Relaxed surfaces of Ta3Pd5Te2 (Amm2)

Miller indices refer to the conventional cell with roughly a = 4.0 Å, b = 4.0 Å, c = 25.1 Å. A slab's termination, or an adsorbate's site, needn't be the most stable one. Unless it was free, the lattice is the bulk crystal's, which may come from another functional.

A (001) slab (5 Pd, 3 Ta and 2 Te atoms), relaxed in RPBE with the first 4 atoms held:
10
Lattice="3.9172 0 0 0 3.9834 0 0 0 24.9188" pbc="T T F"
Pd 1.959 0 11.244
Ta 0 1.992 11.268
Pd 0 0 13.24
Pd 1.959 1.992 13.257
Te 1.959 0 7.421
Pd 0 0 9.28
Pd 1.959 1.992 9.288
Ta 1.959 0 15.332
Ta 0 1.992 15.457
Te 0 0 17.497

A (001) slab with H added as an adsorbate (1 H, 10 Pd, 6 Ta and 4 Te atoms), relaxed in RPBE with the first 14 atoms held:
21
Lattice="3.9172 3.9834 0 -3.9172 3.9834 0 0 0 24.9188" pbc="T T F"
Te -1.959 3.983 6.171
Te 1.959 3.983 6.171
Pd 0 0 8.03
Pd -1.959 1.992 8.038
Pd 1.959 1.992 8.038
Pd 0 3.983 8.03
Ta 0 1.992 10.018
Pd -1.959 3.983 9.994
Pd 1.959 3.983 9.994
Ta 0 5.975 10.018
Pd 0 0 11.99
Pd -1.959 1.992 12.007
Pd 1.959 1.992 12.007
Pd 0 3.983 11.99
Ta -1.959 3.87 14.091
Ta 1.959 4.097 14.091
Ta 0.153 1.992 14.221
Ta -0.153 5.975 14.221
H -1.959 1.992 14.82
Te 0 0 16.265
Te 0 3.983 16.265
